Relaxed surfaces of Gd2O3 (C2/m)

Miller indices refer to the conventional cell with roughly a = 14.1 Å, b = 3.6 Å, c = 8.8 Å, beta = 100.1°. A slab's termination, or an adsorbate's site, needn't be the most stable one. Unless it was free, the lattice is the bulk crystal's, which may come from another functional.

A (20-1) slab (24 Gd and 36 O atoms), relaxed in r2SCAN:
60
Lattice="3.5633 0 0 0 20.4817 0 0 0 26.0758" pbc="T T F"
O 1.782 0.03 7.797
O 1.782 6.861 7.769
O 0 10.271 7.797
O 0 17.102 7.769
Gd 0 8.022 8.406
Gd 1.782 18.263 8.406
Gd 0 1.039 8.619
Gd 1.782 11.28 8.619
O 0 3.461 8.711
O 1.782 13.702 8.711
Gd 1.782 4.859 8.879
Gd 0 15.1 8.879
O 0 6.307 9.951
O 1.782 9.14 10.016
O 1.782 16.548 9.951
O 0 19.381 10.016
O 1.782 1.639 10.262
O 0 11.88 10.262
O 1.782 4.399 11.21
O 0 14.64 11.21
Gd 0 2.949 11.364
Gd 1.782 13.19 11.364
Gd 1.782 6.746 11.506
Gd 0 9.987 11.506
Gd 0 16.987 11.506
Gd 1.782 20.228 11.506
O 0 7.933 12.348
O 1.782 18.174 12.348
O 0 0.772 12.465
O 1.782 11.013 12.465
O 0 3.268 13.611
O 1.782 13.509 13.611
O 1.782 6.347 13.727
O 0 16.588 13.727
Gd 1.782 4.293 14.569
Gd 0 7.534 14.57
Gd 0 14.534 14.569
Gd 1.782 17.775 14.57
Gd 0 1.091 14.712
Gd 1.782 11.331 14.712
O 0 9.881 14.865
O 1.782 20.122 14.865
O 1.782 2.401 15.814
O 0 12.642 15.814
O 0 5.141 16.06
O 1.782 7.973 16.124
O 1.782 15.381 16.06
O 0 18.214 16.124
Gd 0 9.421 17.197
Gd 1.782 19.662 17.197
O 0 0.578 17.364
O 1.782 10.819 17.364
Gd 0 3.001 17.457
Gd 1.782 13.242 17.457
Gd 1.782 6.258 17.67
Gd 0 16.499 17.67
O 1.782 4.009 18.278
O 0 7.419 18.307
O 0 14.25 18.278
O 1.782 17.66 18.307

A (401) slab (48 Gd and 72 O atoms), relaxed in r2SCAN:
120
Lattice="3.5633 0 0 0 39.9925 0 0 0 27.2109" pbc="T T F"
O 1.782 10.676 8.031
O 0 30.673 8.031
O 0 17.167 8.188
O 1.782 37.163 8.188
O 0 4.102 8.484
O 1.782 7.653 8.48
O 1.782 24.098 8.484
O 0 27.649 8.48
Gd 0 9.445 8.647
Gd 1.782 29.441 8.647
Gd 1.782 2.857 8.934
Gd 0 22.853 8.934
Gd 1.782 16.175 9.003
Gd 0 36.171 9.003
O 0 1.063 9.082
O 1.782 21.059 9.082
Gd 0 6.244 9.229
Gd 0 19.269 9.235
Gd 1.782 26.241 9.229
Gd 1.782 39.266 9.235
Gd 1.782 12.464 9.327
Gd 0 32.46 9.327
O 0 14.193 9.364
O 1.782 34.189 9.364
O 0 11.291 10.004
O 1.782 18.18 9.982
O 1.782 31.288 10.004
O 0 38.176 9.982
O 1.782 5.663 10.574
O 0 25.659 10.574
O 0 8.368 10.81
O 1.782 28.365 10.81
O 1.782 2.631 11.075
O 0 22.627 11.075
O 1.782 15.829 11.328
O 0 35.825 11.328
O 0 19.725 11.455
O 1.782 39.722 11.455
Gd 0 1.305 11.787
Gd 0 14.507 11.758
Gd 1.782 21.301 11.787
Gd 1.782 34.503 11.758
O 1.782 12.804 11.87
O 0 32.8 11.87
Gd 1.782 7.653 12.012
Gd 0 27.65 12.012
Gd 0 10.938 12.181
Gd 1.782 18.025 12.234
Gd 1.782 30.934 12.182
Gd 0 38.021 12.234
Gd 1.782 4.412 12.493
Gd 0 24.408 12.493
O 0 6 12.821
O 1.782 9.804 12.809
O 1.782 25.996 12.821
O 0 29.8 12.809
O 0 3.104 13.215
O 1.782 23.1 13.215
O 0 17.453 13.478
O 1.782 37.449 13.478
O 0 0.023 13.733
O 1.782 20.019 13.733
O 0 14.372 13.996
O 1.782 34.368 13.996
O 1.782 7.672 14.402
O 0 11.476 14.39
O 0 27.668 14.402
O 1.782 31.472 14.39
Gd 1.782 13.064 14.718
Gd 0 33.06 14.718
Gd 0 6.537 15.029
Gd 0 19.447 14.977
Gd 1.782 26.534 15.029
Gd 1.782 39.443 14.977
Gd 1.782 9.822 15.199
Gd 0 29.818 15.199
O 1.782 4.671 15.341
O 0 24.667 15.341
Gd 0 16.171 15.424
Gd 1.782 36.167 15.424
Gd 0 2.968 15.453
Gd 1.782 22.965 15.453
O 1.782 17.746 15.756
O 0 37.743 15.756
O 1.782 1.646 15.883
O 0 21.643 15.883
O 1.782 14.845 16.135
O 0 34.841 16.135
O 0 9.107 16.401
O 1.782 29.103 16.401
O 1.782 11.813 16.637
O 0 31.809 16.637
O 0 6.184 17.207
O 0 19.292 17.229
O 1.782 26.18 17.207
O 1.782 39.288 17.229
O 0 3.283 17.847
O 1.782 23.279 17.847
Gd 1.782 5.012 17.884
Gd 0 25.008 17.884
Gd 0 11.231 17.982
Gd 1.782 18.202 17.976
Gd 1.782 31.227 17.982
Gd 0 38.199 17.976
O 0 16.412 18.129
O 1.782 36.409 18.129
Gd 1.782 1.3 18.208
Gd 0 21.297 18.208
Gd 1.782 14.619 18.277
Gd 0 34.615 18.277
Gd 0 8.031 18.564
Gd 1.782 28.027 18.564
O 1.782 9.823 18.73
O 0 13.374 18.726
O 0 29.819 18.73
O 1.782 33.37 18.726
O 0 0.308 19.023
O 1.782 20.305 19.023
O 1.782 6.799 19.18
O 0 26.795 19.18

A (40-1) slab (36 Gd and 54 O atoms), relaxed in r2SCAN:
90
Lattice="3.5633 0 0 0 35.396 0 0 0 25.395" pbc="T T F"
O 0 10.022 7.802
O 1.782 27.72 7.802
Gd 0 3.125 8.19
O 1.782 4.311 8.22
Gd 1.782 11.276 8.22
Gd 1.782 20.823 8.19
O 0 22.009 8.22
Gd 0 28.974 8.22
O 1.782 15.933 8.648
O 0 33.631 8.648
O 0 1.095 8.904
O 1.782 18.793 8.904
O 0 12.673 9.225
Gd 0 17.19 9.2
O 1.782 30.371 9.225
Gd 1.782 34.888 9.2
Gd 0 8.54 9.552
Gd 1.782 26.238 9.552
O 1.782 7.239 9.854
O 0 24.937 9.853
O 1.782 10.22 10.058
Gd 1.782 14.255 10.065
O 0 27.918 10.058
Gd 0 31.953 10.064
O 0 3.683 10.266
O 1.782 21.381 10.266
Gd 1.782 5.063 10.513
Gd 0 22.761 10.513
O 0 15.418 10.874
O 1.782 33.116 10.874
O 1.782 0.501 11.239
O 0 18.199 11.24
Gd 0 11.268 11.418
Gd 1.782 28.966 11.418
Gd 0 1.834 11.597
Gd 1.782 19.532 11.597
O 1.782 12.641 11.745
O 0 30.339 11.745
O 0 8.937 11.84
O 1.782 26.635 11.839
O 0 6.012 11.882
O 1.782 23.71 11.882
Gd 1.782 7.705 12.545
Gd 0 25.404 12.545
O 1.782 3.271 12.698
O 0 20.969 12.698
Gd 0 16.533 12.85
Gd 1.782 34.232 12.85
O 0 0.529 13.513
O 1.782 18.227 13.513
O 0 11.598 13.65
O 1.782 15.302 13.556
O 1.782 29.296 13.65
O 0 33 13.555
Gd 0 4.707 13.798
Gd 1.782 22.405 13.798
Gd 1.782 12.971 13.977
Gd 0 30.669 13.977
O 1.782 6.04 14.156
O 0 23.738 14.155
O 1.782 8.821 14.521
O 0 26.519 14.521
Gd 1.782 1.478 14.882
Gd 0 19.176 14.882
O 0 2.858 15.129
O 1.782 20.556 15.129
Gd 0 9.984 15.331
O 0 14.019 15.337
Gd 1.782 27.682 15.33
O 1.782 31.717 15.337
O 0 17 15.542
O 1.782 34.698 15.541
Gd 1.782 15.699 15.844
Gd 0 33.397 15.843
Gd 1.782 7.049 16.195
O 1.782 11.566 16.17
Gd 0 24.747 16.195
O 0 29.264 16.17
O 0 5.446 16.491
O 1.782 23.144 16.491
O 0 8.306 16.747
O 1.782 26.004 16.747
O 1.782 2.23 17.175
Gd 0 3.416 17.205
Gd 0 12.963 17.175
O 0 19.928 17.175
Gd 1.782 21.114 17.205
Gd 1.782 30.661 17.175
O 1.782 14.217 17.593
O 0 31.915 17.593
